Relaxed structures: Co(0001) on TiC(110) (rock salt structure)

The metal film is strained to fit the substrate, and the learned potential PET-MAD placed it. DFT then relaxed the substrate's upper half and the film's two nearest planes, with the rest of the film rigid.

The substrate's slab alone (24 C and 24 Ti atoms), relaxed in r2SCAN+rVV10:
48
Lattice="0 4.3209 0 -12.2212 0 0 0 0 26.367" pbc="T T F"
C -9.167 2.162 5.5
C -6.112 2.162 5.5
C -3.056 2.162 5.5
C -0.001 2.162 5.5
Ti -9.165 0 5.62
Ti -6.11 0 5.62
Ti -3.055 0 5.62
Ti 0.001 0 5.62
C -10.693 0.001 6.951
C -7.638 0.001 6.951
C -4.583 0.001 6.951
C -1.527 0.001 6.951
Ti -10.694 2.16 6.975
Ti -7.638 2.16 6.975
Ti -4.583 2.16 6.975
Ti -1.528 2.16 6.975
Ti -9.166 0 8.559
Ti -6.111 0 8.559
Ti -3.055 0 8.559
Ti 0 0 8.559
C -9.166 2.16 8.559
C -6.111 2.16 8.559
C -3.055 2.16 8.559
C 0 2.16 8.559
C -10.693 0 10.03
C -7.638 0 10.03
C -4.583 0 10.03
C -1.527 0 10.03
Ti -10.693 2.16 10.003
Ti -7.638 2.16 10.003
Ti -4.583 2.16 10.003
Ti -1.527 2.16 10.003
Ti -9.166 0 11.625
Ti -6.111 0 11.625
Ti -3.055 0 11.625
Ti 0 0 11.625
C -9.166 2.16 11.638
C -6.11 2.16 11.638
C -3.055 2.16 11.638
C 0 2.16 11.638
Ti -10.693 2.16 12.957
Ti -7.638 2.16 12.957
Ti -4.583 2.16 12.957
Ti -1.527 2.16 12.957
C -10.693 0 13.083
C -7.638 0 13.083
C -4.583 0 13.083
C -1.527 0 13.083

The strained film alone (40 Co atoms), relaxed in r2SCAN+rVV10:
40
Lattice="0 4.3209 0 -12.2212 0 0 0 0 26.367" pbc="T T F"
Co -11.426 0.912 15.296
Co -8.982 0.912 15.296
Co -6.538 0.912 15.296
Co -4.093 0.912 15.296
Co -1.649 0.912 15.296
Co -10.204 3.072 15.296
Co -7.76 3.072 15.296
Co -5.315 3.072 15.296
Co -2.871 3.072 15.296
Co -0.427 3.072 15.296
Co -10.204 1.649 17.22
Co -7.76 1.649 17.22
Co -5.316 1.649 17.22
Co -2.871 1.649 17.22
Co -0.427 1.649 17.22
Co -11.426 3.81 17.22
Co -8.982 3.81 17.22
Co -6.538 3.81 17.22
Co -4.094 3.81 17.22
Co -1.649 3.81 17.22
Co -11.428 0.909 19.263
Co -8.983 0.909 19.263
Co -6.539 0.909 19.263
Co -4.095 0.909 19.263
Co -1.651 0.909 19.263
Co -10.206 3.069 19.263
Co -7.761 3.069 19.263
Co -5.317 3.069 19.263
Co -2.873 3.069 19.263
Co -0.429 3.069 19.263
Co -10.206 1.629 21.267
Co -7.761 1.629 21.267
Co -5.317 1.629 21.267
Co -2.873 1.629 21.267
Co -0.429 1.629 21.267
Co -11.428 3.789 21.267
Co -8.984 3.789 21.267
Co -6.539 3.789 21.267
Co -4.095 3.789 21.267
Co -1.651 3.789 21.267
